Relaxed structures: K0.5Ag0.5NbO3/SrSn0.25Ti0.75O3 on KTa0.5Sb0.5O3(001)

Each layer is strained to the substrate's lattice, and an alloy is one ordered cell. In a superlattice, the layers' middles were held while the interfaces relaxed.

Bulk SrSn0.25Ti0.75O3, strained in its (001) plane, started from a⁻a⁻c⁻ tilts (SrSn0.25Ti0.75O3), relaxed in r2SCAN:
{"group": "P-1", "cell": {"a": 5.625, "b": 5.625, "c": 7.848, "alpha": 90.02, "beta": 90.19, "gamma": 90.0}, "sites": [["O", "2i", 0.0011, 0.966, 0.257], ["O", "2i", 0.2272, 0.2848, 0.0167], ["O", "2i", 0.2469, 0.7464, 0.515], ["O", "2i", 0.2536, 0.2466, 0.4848], ["O", "2i", 0.2847, 0.7728, 0.9832], ["O", "2i", 0.498, 0.4695, 0.7482], ["Sn", "1a", 0, 0, 0], ["Sr", "2i", 0.0049, 0.4996, 0.7437], ["Sr", "2i", 0.496, 0.9989, 0.2563], ["Ti", "1b", 0, 0, 0.5], ["Ti", "1e", 0.5, 0.5, 0], ["Ti", "1h", 0.5, 0.5, 0.5]]}

A superlattice of the two layers (6 Ag, 5 K, 11 Nb, 72 O, 3 Sn, 13 Sr and 10 Ti atoms), relaxed in r2SCAN:
120
Lattice="5.625 0 0 0 5.625 0 0.0059 -0.0891 47.3786" pbc="T T T"
O 4.243 1.41 0.009
Ti 2.818 2.942 0.011
Nb 0.005 0.103 0.061
Ag 5.612 2.931 1.949
K 2.822 0.073 1.959
O 2.722 2.836 1.966
O 0.06 5.548 1.985
O 4.264 1.437 3.92
Nb 2.797 2.95 3.929
O 4.16 4.255 3.943
Nb 0.008 0.145 4.008
O 1.463 1.325 3.983
O 1.329 4.143 4.023
K 2.815 0.03 5.974
O 2.835 2.804 5.967
Ag 5.602 2.882 5.984
O 5.604 5.613 5.961
Nb 5.625 0 7.957
O 1.407 1.405 7.957
O 4.22 1.407 7.956
Nb 2.812 2.813 7.957
O 1.405 4.218 7.959
O 4.218 4.22 7.957
K 2.813 -0.001 9.947
O 5.624 0.001 9.947
O 2.814 2.811 9.947
Ag 5.625 2.814 9.947
Nb 5.625 0 11.936
O 1.407 1.405 11.936
O 4.22 1.407 11.938
Nb 2.812 2.812 11.936
O 1.405 4.218 11.934
O 4.218 4.22 11.936
K 2.812 0.001 13.926
O 5.626 -0.001 13.926
O 2.811 2.814 13.926
Ag 5.625 2.811 13.926
O 1.32 4.146 15.824
Nb 0.127 -0.02 15.895
O 1.421 1.342 15.913
Nb 2.938 2.825 15.94
O 4.137 4.273 15.922
O 4.241 1.442 15.986
K 2.888 0.02 17.872
Ag 0.141 2.774 17.89
O 2.632 2.879 17.892
O 0.081 5.477 17.917
O 4.407 1.594 19.626
Nb 0.139 -0.032 19.87
O 1.599 1.221 19.95
Nb 2.995 2.803 19.919
O 4.027 4.419 19.916
O 1.289 4.108 20.129
O 5.406 0.203 21.804
O 3.033 2.664 21.833
Ag 0.039 2.753 21.987
Sr 2.827 5.57 21.966
O 1.32 4.042 23.608
Sn 5.621 -0.014 23.824
O 1.592 1.262 23.839
Ti 2.813 2.782 23.908
O 4.034 4.307 23.947
O 4.266 1.506 24.119
Sr 0.005 2.859 25.819
O 2.614 2.865 25.816
Sr 2.816 0.042 25.854
O 0.206 5.468 25.861
O 4.242 1.359 27.6
O 4.211 4.16 27.675
Ti 5.625 0.096 27.751
Ti 2.812 2.92 27.79
O 1.399 1.361 27.855
O 1.438 4.171 27.944
O 5.424 -0.039 29.67
Sr 2.812 0.061 29.69
O 3.003 2.725 29.717
Sr 5.622 2.855 29.687
O 1.288 1.56 31.548
O 1.597 4.306 31.552
Sn 5.627 -0.034 31.689
Ti 2.815 2.778 31.689
O 4.033 1.25 31.826
O 4.342 3.996 31.829
O 0.202 -0.032 33.705
Sr 0.008 2.747 33.699
O 2.636 2.78 33.664
Sr 2.815 5.556 33.699
O 4.238 1.375 35.488
O 4.205 4.185 35.487
Ti 5.628 -0.048 35.611
Ti 2.816 2.765 35.611
O 1.426 1.344 35.736
O 1.394 4.154 35.735
O 5.429 -0.064 37.518
Sr 2.816 -0.027 37.524
Sr 5.623 2.782 37.524
O 2.996 2.749 37.558
O 1.277 1.544 39.403
O 1.613 4.29 39.406
Sn 0.004 -0.069 39.542
Ti 2.816 2.74 39.542
O 4.019 1.206 39.674
O 4.359 3.951 39.679
O 2.649 2.775 41.52
O 0.19 -0.031 41.563
Sr 5.628 2.668 41.557
Sr 2.821 5.468 41.553
O 4.199 1.351 43.372
O 4.248 4.166 43.38
Ti 2.808 2.629 43.475
Ti 0.014 5.445 43.478
O 1.41 1.37 43.581
O 1.411 4.182 43.587
Sr 2.832 -0.08 45.402
O 5.499 -0.07 45.408
O 2.946 2.72 45.419
Sr 5.619 2.738 45.42
O 1.432 1.284 47.236
O 1.426 4.108 47.207
O 4.217 4.112 47.351
